Relaxed structures from a DFT study of an O vacancy near the interface of amorphous ZrO2 on amorphous Al2O3

They can include metastable forms and reference structures, such as a clean host or a free molecule. Learned potentials proposed many of the starting structures, and made any amorphous part.

A reaction's end (Al52HO157Zr40, charge +1), relaxed in r2SCAN:
250
Lattice="11 0 0 0 11 0 0 0 23.5601" pbc="T T T"
O 0.724 4.501 0.102
Zr 0.036 6.53 0.167
Zr 1.127 9.458 0.312
Zr 4.619 2.229 0.421
O 2.322 0.133 0.506
O 9.615 3.082 0.509
O 3.854 5.346 0.488
O 7.002 7.183 0.513
Zr 8.113 1.793 0.792
O 9.928 8.179 0.992
Zr 7.957 8.859 1.026
Zr 4.441 9.984 1.027
O 4.338 7.713 1.43
O 8.538 10.919 1.403
O 1.399 7.608 1.458
O 0.852 1.914 1.63
O 7.46 4.922 1.564
O 6.253 9.767 1.765
Zr 5.403 5.714 1.904
O 4.325 1.012 1.981
O 5.005 3.615 2.034
O 10.211 5.767 2.082
Zr 0.01 3.773 2.151
O 0.603 9.922 2.264
O 6.959 1.606 2.58
O 3.205 9.79 2.65
Zr 2.025 0.562 2.741
Zr 10.653 8.114 2.922
O 1.668 4.301 2.997
O 8.51 8.946 3.09
Zr 2.982 7.838 3.224
O 6.704 6.671 3.348
Zr 8.348 5.326 3.351
O 3.963 6.066 3.38
Zr 7.452 10.773 3.376
Zr 5.175 2.304 3.603
O 9.547 3.578 3.623
O 1.234 6.986 3.973
O 3.285 1.527 4.103
O 6.999 3.938 4.217
O 9.017 0.691 4.345
O 9.452 6.945 4.328
O 0.963 0.7 4.471
O 6.126 9.614 4.47
Zr 2.707 4.861 4.583
O 4.437 3.829 4.731
O 0.009 9.002 4.825
Zr 7.5 7.931 4.875
Zr 8.348 2.526 5.086
O 3.464 8.349 5.107
O 6.448 1.519 5.189
O 1.719 3.282 5.533
Zr 10.423 10.754 5.546
O 8.603 9.467 5.748
O 7.528 6.017 5.751
Zr 0.128 7.096 5.772
Zr 2.352 1.344 5.97
Zr 5.878 4.715 5.995
Zr 4.807 9.427 6.121
O 1.668 5.746 6.165
O 4.193 0.387 6.277
O 10.131 2.15 6.343
O 10.168 5.404 6.464
O 4.215 5.873 6.46
O 6.464 8.294 6.633
O 7.708 3.531 6.737
O 1.349 10.774 6.773
Zr 0.563 3.956 7.061
O 4.885 3.219 7.194
Zr 5.793 1.377 7.413
O 1.005 7.96 7.422
O 7.829 0.783 7.542
Zr 8.418 5.364 7.65
O 9.968 10.456 7.59
Zr 2.938 6.876 7.651
Zr 7.875 9.522 7.665
O 1.568 2.324 7.873
O 3.726 8.718 7.927
O 6.375 5.309 8.031
O 8.909 7.537 7.96
O 5.856 10.326 7.962
Zr 9.53 1.596 8.28
O 9.937 3.748 8.457
H 0.712 6.24 8.547
Zr 0.759 9.828 8.465
O 1.315 5.48 8.589
O 3.941 0.977 8.863
Zr 5.038 4.172 9.024
O 6.16 2.385 9.247
O 3.995 6.089 9.418
O 0.039 0.73 9.521
Zr 4.324 10.039 9.509
O 3.129 3.701 9.666
O 8.583 5.606 9.679
O 8.505 9.553 9.664
Zr 2.228 1.792 9.769
O 2.195 10.371 9.847
Zr 9.405 7.516 10.008
O 0.146 8.619 10.047
O 8.942 2.139 10.145
O 5.882 8.506 10.11
O 0.78 3.683 10.629
Zr 9.614 4.05 10.634
Zr 2.086 5.35 10.641
O 5.717 10.942 10.791
Zr 4.64 7.22 11.038
O 5.56 4.091 11.074
O 10.675 6.081 11.101
Zr 5.639 1.905 11.152
O 3.665 8.962 11.331
Zr 7.271 9.702 11.257
O 3.693 1.71 11.431
Zr 10.172 0.844 11.474
Zr 1.562 8.966 11.585
O 8.431 7.923 11.679
O 1.289 1.42 11.756
O 8.161 0.429 11.984
O 8.26 4.434 12.18
O 3.252 6.034 12.171
O 6.224 6.547 12.229
O 10.183 2.718 12.304
Al 6.543 4.797 12.307
O 10.933 10.093 12.304
Al 0.894 3.155 12.357
Al 2.752 1.237 12.895
Al 10.789 6.291 12.878
O 6.462 2.196 12.979
O 1.147 7.472 13.03
O 0.763 4.809 13.147
Al 7.551 7.376 13.176
O 6.917 9.127 13.215
O 2.132 10.475 13.387
O 2.233 2.898 13.542
Al 8.111 1.393 13.557
O 9.128 6.325 13.696
O 4.272 0.651 13.781
Al 2.759 6.645 13.814
O 9.809 0.743 13.871
O 6.63 4.644 14.076
O 3.574 8.229 14.143
Al 0.324 10.686 14.06
Al 8.419 4.574 14.165
Al 5.608 1.569 14.42
Al 3.596 10.043 14.435
O 8.654 2.846 14.499
O 4.385 5.889 14.636
O 7.017 0.515 14.746
Al 1.55 4.102 14.822
O 6.782 7.314 14.926
Al 6.853 9.749 14.872
O 0.864 1.208 15.06
Al 10.239 2.138 15.087
O 1.954 5.85 15.243
Al 4.923 7.556 15.185
Al 5.395 4.64 15.316
O 10.844 3.869 15.447
O 10.832 9.649 15.399
O 5.189 9.519 15.47
O 5.194 2.837 15.584
O 8.235 9.194 15.823
O 3.08 10.833 15.946
O 8.435 5.228 15.974
Al 8.214 7.321 16.09
Al 2.182 1.354 16.218
O 2.381 3.208 16.164
O 9.987 7.093 16.383
O 9.667 1.238 16.506
Al 9.338 10.435 16.535
Al 10.246 5.199 16.606
Al 0.062 8.463 16.686
O 4.319 7.358 16.842
Al 2.257 6.259 16.988
O 5.847 4.907 17.062
Al 4.348 10.312 17.177
Al 5.497 2.413 17.346
O 1.632 7.928 17.337
O 5.302 0.737 17.484
O 7.241 2.862 17.543
Al 7.637 4.674 17.506
O 0.71 5.52 17.549
Al 8.518 1.675 17.737
O 7.363 7.16 17.668
O 10.344 9.696 17.814
O 8.021 10.996 17.782
O 2.449 1.552 17.928
Al 2.507 3.395 17.959
Al 5.617 7.622 17.986
O 9.569 4.369 18.098
O 3.173 5.185 18.075
O 5.532 9.342 18.199
O 2.972 10.078 18.386
O 4.372 3.163 18.576
Al 4.879 4.979 18.621
Al 2.132 8.664 18.872
Al 6.883 10.255 18.86
O 1.137 3.557 19.132
Al 0.122 5.064 19.226
O 9.137 2.047 19.316
O 7.609 5.126 19.256
O 5.306 6.58 19.342
Al 2.652 0.515 19.434
Al 8.031 6.969 19.431
Al 10.672 10.373 19.419
O 9.762 6.842 19.642
O 0.829 0.631 19.732
O 7.681 8.862 19.653
Al 8.794 3.827 19.763
O 0.677 8.986 19.841
O 1.109 6.219 20.229
O 3.034 7.912 20.167
O 6.682 0.422 20.258
Al 0.95 2.308 20.37
O 5.317 4.418 20.423
O 2.707 2.003 20.468
Al 3.94 3.211 20.569
Al 0.01 7.556 20.61
O 9.428 10.771 20.576
Al 8.248 1.266 20.697
O 10.229 4.228 20.732
O 3.716 10.643 20.755
O 7.804 3.017 21.025
Al 2.688 6.304 21.014
Al 5.766 6.058 21.11
O 7.285 6.978 21.145
Al 7.233 8.714 21.349
Al 3.955 8.902 21.342
Al 5.255 0.292 21.427
O 2.961 4.53 21.352
O 5.029 2.214 21.586
O 5.647 9.37 21.657
Al 6.35 3.442 21.816
O 4.381 6.935 21.884
O 0.412 2.394 22.083
O 0.1 8.071 22.318
Al 9.484 10.615 22.327
O 8.43 1.007 22.481
Al 10.327 3.844 22.535
O 6.413 5.054 22.526
O 8.347 9.286 22.587
O 2.026 6.391 22.743
O 9.404 5.497 22.93
O 3.15 8.878 23.04
Al 2.499 4.536 23.122
O 0.032 10.938 23.054
O 5.1 0.338 23.215
O 2.745 2.763 23.433
Al 1.257 1.52 23.454
O 6.552 2.704 23.492
Al 7.735 5.679 23.497
Al 3.534 7.072 23.507

A reaction's end (Al52HO157Zr40, charge +1), relaxed in r2SCAN:
250
Lattice="11 0 0 0 11 0 0 0 23.5601" pbc="T T T"
O 0.691 4.497 0.134
Al 3.272 7.124 0.083
Zr 0.009 6.546 0.154
Zr 4.611 2.235 0.412
Zr 1.098 9.45 0.37
O 9.595 3.08 0.512
O 7.058 7.232 0.522
O 2.301 0.132 0.579
O 3.716 5.397 0.551
Zr 8.115 1.772 0.816
O 10.076 8.273 1.044
Zr 8.018 8.898 1.058
Zr 4.464 9.97 1.052
O 1.645 7.541 1.283
O 4.358 7.759 1.426
O 8.581 10.917 1.427
O 7.431 4.964 1.583
O 0.836 1.922 1.66
O 6.296 9.8 1.769
Zr 5.347 5.772 1.863
O 4.328 1.052 1.989
O 4.993 3.649 1.999
Zr 10.993 3.783 2.143
O 10.203 5.847 2.113
O 0.747 9.803 2.387
O 6.957 1.594 2.599
O 3.328 9.847 2.746
Zr 2.072 0.576 2.76
O 1.62 4.296 3.049
Zr 10.638 8.045 3.043
O 8.488 8.917 3.117
Zr 2.972 7.905 3.268
Zr 8.296 5.329 3.374
O 3.937 6.12 3.373
O 6.646 6.679 3.379
Zr 7.423 10.757 3.452
Zr 5.181 2.357 3.575
O 9.492 3.583 3.569
O 1.242 7.056 3.914
O 3.299 1.57 4.119
O 9.074 0.724 4.196
O 6.95 3.909 4.211
O 9.388 6.945 4.397
O 0.978 0.742 4.471
O 6.034 9.547 4.461
Zr 2.661 4.956 4.58
O 4.408 3.878 4.694
Zr 7.451 7.924 4.873
Zr 8.356 2.491 5.017
O 10.897 8.961 4.958
O 6.486 1.432 5.167
O 3.428 8.309 5.234
Zr 10.41 10.829 5.513
O 1.793 3.39 5.65
O 8.457 9.669 5.644
O 7.515 5.972 5.721
Zr 2.349 1.412 5.969
Zr 5.846 4.709 5.966
O 1.586 5.906 6.129
Zr 10.889 7.148 6.051
Zr 4.784 9.448 6.148
O 4.163 0.416 6.314
O 10.031 1.962 6.282
O 10.183 5.178 6.313
O 4.166 5.857 6.428
O 7.692 3.462 6.715
O 6.5 8.306 6.67
O 1.329 10.857 6.777
O 4.859 3.244 7.195
Zr 0.739 4.137 7.223
Zr 5.777 1.417 7.433
O 1.094 8.094 7.438
Zr 8.479 5.254 7.546
Zr 2.896 6.913 7.545
Zr 7.835 9.676 7.583
O 9.95 10.454 7.575
O 7.8 0.798 7.672
O 9.354 7.35 7.651
O 1.578 2.329 7.925
O 5.838 10.351 7.945
O 6.405 5.32 7.988
O 3.751 8.735 7.985
Zr 9.577 1.607 8.255
O 10.009 3.74 8.434
Zr 0.779 9.884 8.442
O 1.536 5.527 8.536
O 4.032 1.009 8.937
Zr 5.073 4.238 9.014
O 6.189 2.463 9.227
O 3.991 6.165 9.44
O 0.035 0.736 9.53
O 8.454 9.315 9.513
Zr 4.343 10.021 9.539
O 8.607 5.608 9.582
O 3.204 3.68 9.744
Zr 2.26 1.772 9.788
O 2.222 10.427 9.837
Zr 9.496 7.459 9.903
O 8.963 2.166 10.136
O 0.133 8.691 10.059
O 5.875 8.501 10.161
H 1.982 7.32 10.359
Zr 2.083 5.332 10.482
O 0.843 3.685 10.628
Zr 9.617 4.058 10.617
O 5.799 10.935 10.786
Zr 5.616 1.903 11.092
O 5.574 4.123 11.064
O 10.705 6.052 11.073
Zr 4.692 7.182 11.089
Zr 7.344 9.648 11.209
O 3.622 8.899 11.299
Zr 10.203 0.88 11.472
O 3.7 1.674 11.468
O 8.527 7.872 11.615
Zr 1.526 8.966 11.617
O 1.3 1.434 11.776
O 8.23 0.374 11.942
O 8.284 4.444 12.144
O 3.222 6.033 12.119
O 6.288 6.539 12.221
O 10.204 2.754 12.28
Al 6.573 4.78 12.3
O 10.95 10.11 12.312
Al 0.914 3.178 12.373
Al 2.754 1.236 12.927
O 6.474 2.158 12.921
Al 10.803 6.276 12.857
O 1.133 7.483 13.024
Al 7.635 7.359 13.144
O 0.755 4.808 13.18
O 7.006 9.101 13.169
O 2.138 10.461 13.381
Al 8.123 1.37 13.52
O 2.246 2.909 13.554
O 9.156 6.304 13.681
O 4.264 0.645 13.811
Al 2.776 6.616 13.788
O 9.833 0.762 13.851
O 6.658 4.632 14.061
O 3.584 8.209 14.11
Al 0.331 10.69 14.073
Al 8.443 4.566 14.172
Al 5.626 1.558 14.394
Al 3.603 10.022 14.436
O 8.658 2.832 14.468
O 4.415 5.884 14.593
O 7.032 0.488 14.697
Al 1.554 4.096 14.845
Al 6.872 9.719 14.835
O 6.812 7.317 14.903
O 0.872 1.201 15.073
Al 10.236 2.132 15.094
O 1.988 5.841 15.239
Al 4.94 7.55 15.165
Al 5.415 4.639 15.297
O 5.204 9.495 15.423
O 10.829 9.643 15.396
O 5.213 2.844 15.543
O 10.841 3.855 15.457
O 8.236 9.193 15.826
O 3.061 10.787 15.948
O 8.444 5.216 15.971
Al 8.209 7.33 16.107
Al 2.194 1.333 16.234
O 2.39 3.19 16.175
O 9.985 7.091 16.387
O 9.644 1.226 16.501
Al 10.25 5.197 16.61
Al 9.33 10.426 16.551
Al 0.068 8.46 16.688
O 4.33 7.35 16.823
Al 2.278 6.255 16.989
O 5.851 4.898 17.052
Al 4.342 10.314 17.181
Al 5.495 2.425 17.314
O 1.638 7.922 17.336
O 5.287 0.751 17.399
O 7.243 2.851 17.511
Al 7.642 4.655 17.497
O 0.727 5.502 17.528
Al 8.501 1.658 17.745
O 7.351 7.164 17.675
O 10.353 9.696 17.816
O 8.021 10.975 17.808
O 2.473 1.538 17.94
Al 2.527 3.384 17.968
Al 5.605 7.627 17.994
O 9.582 4.371 18.105
O 3.193 5.176 18.074
O 5.542 9.354 18.187
O 2.975 10.07 18.394
O 4.399 3.159 18.583
Al 4.902 4.977 18.637
Al 2.131 8.655 18.88
Al 6.9 10.222 18.901
O 1.15 3.54 19.133
Al 0.137 5.043 19.21
O 7.596 5.104 19.239
O 9.102 2.057 19.323
O 5.305 6.587 19.358
Al 10.679 10.372 19.426
Al 2.662 0.499 19.453
Al 7.993 6.942 19.457
O 0.835 0.631 19.742
O 9.725 6.84 19.653
O 7.654 8.825 19.703
Al 8.795 3.834 19.775
O 0.674 8.98 19.841
O 1.114 6.231 20.163
O 3.041 7.909 20.162
O 6.674 0.416 20.268
Al 0.968 2.305 20.389
O 2.723 1.994 20.476
O 5.324 4.429 20.451
Al 3.954 3.206 20.581
Al 10.996 7.542 20.595
O 9.425 10.779 20.57
Al 8.235 1.273 20.717
O 10.239 4.232 20.734
O 3.721 10.623 20.765
Al 2.676 6.301 21.005
O 7.819 3.042 21.068
Al 5.689 6.074 21.183
O 7.251 6.933 21.187
O 2.96 4.518 21.347
Al 5.251 0.271 21.444
Al 7.224 8.674 21.408
Al 3.941 8.868 21.388
O 5.04 2.214 21.6
O 5.641 9.352 21.698
Al 6.353 3.454 21.851
O 4.299 6.945 21.945
O 0.409 2.396 22.095
O 0.043 8.06 22.301
Al 9.495 10.612 22.32
O 8.423 0.991 22.492
Al 10.308 3.839 22.542
O 6.332 5.059 22.61
O 8.376 9.273 22.599
O 1.925 6.343 22.661
O 9.38 5.492 22.94
O 3.085 8.914 23.048
Al 2.459 4.535 23.113
O 0.031 10.947 23.074
O 5.078 0.334 23.228
O 2.727 2.761 23.436
Al 1.238 1.514 23.483
O 6.559 2.69 23.511
Al 7.712 5.699 23.508

A reaction's end (Al52HO157Zr40, charge +1), relaxed in r2SCAN:
250
Lattice="11 0 0 0 11 0 0 0 23.5601" pbc="T T T"
O 0.689 4.495 0.133
Al 3.267 7.125 0.098
Zr 0.008 6.546 0.158
Zr 4.612 2.227 0.412
Zr 1.1 9.453 0.362
O 9.593 3.081 0.513
O 7.041 7.23 0.513
O 2.305 0.131 0.572
O 3.717 5.399 0.562
Zr 8.116 1.769 0.809
O 10.067 8.275 1.039
Zr 8.008 8.894 1.06
Zr 4.463 9.97 1.061
O 1.633 7.551 1.288
O 4.353 7.762 1.44
O 8.58 10.914 1.422
O 7.435 4.973 1.576
O 0.837 1.924 1.651
O 6.293 9.801 1.772
Zr 5.36 5.771 1.859
O 4.327 1.045 1.988
O 4.998 3.645 1.999
Zr -0.001 3.782 2.14
O 10.21 5.846 2.11
O 0.736 9.83 2.37
O 6.958 1.593 2.587
Zr 2.074 0.582 2.753
O 3.324 9.846 2.768
O 1.634 4.299 3.037
Zr 10.658 8.067 3.029
O 8.492 8.928 3.115
Zr 3.007 7.909 3.307
Zr 8.314 5.347 3.363
O 3.965 6.121 3.388
O 6.661 6.698 3.371
Zr 7.448 10.769 3.453
Zr 5.196 2.35 3.574
O 9.505 3.6 3.568
O 1.267 7.092 3.908
O 3.321 1.55 4.124
O 9.09 0.757 4.176
O 6.967 3.928 4.202
O 0.978 0.779 4.446
O 9.404 6.963 4.384
O 6.033 9.565 4.452
Zr 2.685 4.94 4.569
O 4.425 3.861 4.7
Zr 7.461 7.941 4.868
O 10.894 8.981 4.935
Zr 8.374 2.513 5.018
O 6.508 1.448 5.167
O 3.46 8.293 5.305
Zr 10.426 10.85 5.494
O 1.799 3.394 5.646
O 8.457 9.715 5.624
O 7.535 5.997 5.712
Zr 2.361 1.426 5.962
Zr 5.87 4.726 5.953
Zr 10.896 7.162 6.035
O 1.596 5.91 6.087
Zr 4.826 9.52 6.155
O 10.044 1.992 6.273
O 10.185 5.178 6.293
O 4.17 0.479 6.384
O 4.182 5.856 6.4
O 7.675 3.482 6.715
O 6.525 8.348 6.671
O 1.332 10.869 6.728
O 4.874 3.308 7.214
Zr 0.736 4.157 7.196
Zr 2.935 7.015 7.43
O 1.127 8.149 7.357
Zr 5.838 1.515 7.476
Zr 8.492 5.279 7.55
O 9.399 7.361 7.638
Zr 7.874 9.714 7.577
O 9.977 10.47 7.551
O 7.844 0.835 7.701
O 1.566 2.338 7.936
O 5.883 10.411 7.921
O 6.429 5.388 7.975
O 3.785 8.797 7.967
Zr 9.628 1.62 8.261
O 10.028 3.757 8.432
Zr 0.822 9.918 8.425
O 1.452 5.651 8.488
O 4.218 1.176 9.04
Zr 5.074 4.341 9.013
O 6.299 2.629 9.225
O 3.953 6.25 9.41
O 0.02 0.694 9.544
O 8.511 9.313 9.507
Zr 4.396 10.12 9.504
O 8.668 5.641 9.578
O 3.196 3.755 9.697
O 2.303 10.61 9.655
Zr 2.274 1.831 9.811
Zr 9.564 7.47 9.909
O 0.334 8.594 10.024
O 8.986 2.17 10.126
O 5.823 8.548 10.162
Zr 2.03 5.417 10.347
O 0.857 3.705 10.65
Zr 9.622 4.038 10.62
O 5.864 10.982 10.771
Zr 5.588 1.945 11.011
O 5.477 4.164 11.103
O 10.762 6.077 11.101
Zr 4.519 7.311 11.086
Zr 7.346 9.63 11.189
O 3.602 9.126 11.26
Zr 10.212 0.84 11.48
O 3.682 1.74 11.494
O 8.532 7.847 11.592
Zr 1.593 8.902 11.684
O 1.297 1.43 11.785
O 8.251 0.345 11.929
O 8.255 4.459 12.107
O 6.204 6.579 12.221
O 10.193 2.737 12.271
Al 6.552 4.842 12.266
O 3.259 5.693 12.286
O 10.929 10.059 12.314
Al 0.9 3.189 12.384
H 3.785 4.913 12.531
Al 2.74 1.238 12.935
O 6.458 2.127 12.866
Al 10.794 6.255 12.896
O 1.165 7.413 13.132
Al 7.6 7.351 13.114
O 7.017 9.1 13.155
O 0.667 4.764 13.267
O 2.125 10.436 13.397
Al 8.11 1.361 13.483
O 2.244 2.922 13.561
O 9.125 6.296 13.675
O 4.24 0.643 13.818
O 9.822 0.747 13.851
Al 2.727 6.592 13.884
O 6.628 4.625 14.03
O 3.617 8.171 14.017
Al 0.31 10.662 14.067
Al 8.412 4.558 14.154
Al 5.622 1.559 14.349
O 8.646 2.826 14.441
Al 3.606 10.014 14.427
O 4.385 5.856 14.629
O 7.021 0.489 14.676
Al 6.868 9.723 14.814
Al 1.513 4.054 14.881
O 6.801 7.296 14.888
O 0.865 1.183 15.065
Al 10.214 2.109 15.092
Al 4.955 7.535 15.144
Al 5.417 4.62 15.303
O 1.958 5.795 15.298
O 5.193 9.479 15.384
O 10.812 9.626 15.403
O 5.218 2.828 15.529
O 10.822 3.804 15.525
O 8.215 9.18 15.821
O 8.419 5.194 15.964
O 3.045 10.745 15.952
Al 8.196 7.311 16.09
Al 2.18 1.297 16.239
O 2.385 3.156 16.19
O 9.969 7.069 16.38
O 9.623 1.205 16.497
Al 9.311 10.407 16.549
Al 10.219 5.168 16.624
Al 0.048 8.44 16.692
O 4.338 7.364 16.803
Al 2.224 6.219 17.034
O 5.837 4.883 17.056
Al 4.326 10.29 17.186
Al 5.48 2.404 17.304
O 1.621 7.901 17.343
O 5.26 0.734 17.396
O 7.225 2.833 17.518
Al 7.627 4.64 17.503
O 0.68 5.49 17.564
Al 8.488 1.643 17.745
O 7.348 7.145 17.669
O 10.332 9.677 17.819
O 8.005 10.96 17.808
O 2.45 1.505 17.948
Al 2.515 3.349 17.982
Al 5.604 7.612 17.983
O 9.539 4.347 18.108
O 3.17 5.161 18.096
O 5.537 9.34 18.183
O 2.966 10.048 18.403
O 4.383 3.142 18.578
Al 4.887 4.962 18.638
Al 2.118 8.637 18.885
Al 6.892 10.203 18.903
O 1.128 3.522 19.14
Al 0.11 5.028 19.238
O 7.572 5.092 19.247
O 9.095 2.036 19.323
O 5.294 6.577 19.352
Al 10.664 10.354 19.426
Al 2.652 0.477 19.462
Al 7.984 6.925 19.455
O 9.717 6.813 19.656
O 7.647 8.806 19.702
O 0.825 0.606 19.756
Al 8.771 3.814 19.774
O 0.657 8.96 19.838
O 1.1 6.211 20.185
O 3.026 7.894 20.17
O 6.664 0.398 20.269
Al 0.956 2.284 20.391
O 5.305 4.418 20.449
O 2.712 1.981 20.475
Al 3.939 3.196 20.588
Al 10.983 7.527 20.6
O 9.411 10.759 20.57
Al 8.224 1.255 20.714
O 10.211 4.218 20.738
O 3.71 10.61 20.773
Al 2.668 6.291 21.016
O 7.794 3.019 21.055
Al 5.68 6.065 21.177
O 7.245 6.921 21.19
Al 5.243 0.256 21.446
O 2.95 4.509 21.357
Al 7.219 8.662 21.409
Al 3.936 8.852 21.392
O 5.027 2.203 21.604
O 5.636 9.34 21.694
Al 6.339 3.444 21.847
O 4.295 6.937 21.947
O 0.407 2.395 22.096
O 0.036 8.057 22.3
Al 9.492 10.601 22.32
O 8.425 0.984 22.488
Al 10.305 3.838 22.545
O 6.325 5.049 22.604
O 8.367 9.266 22.601
O 1.926 6.342 22.674
O 9.378 5.493 22.938
Al 2.459 4.533 23.124
O 3.087 8.909 23.053
O 0.031 10.945 23.065
O 5.081 0.324 23.23
O 2.729 2.759 23.441
Al 1.239 1.513 23.479
O 6.557 2.684 23.506
Al 7.706 5.701 23.493
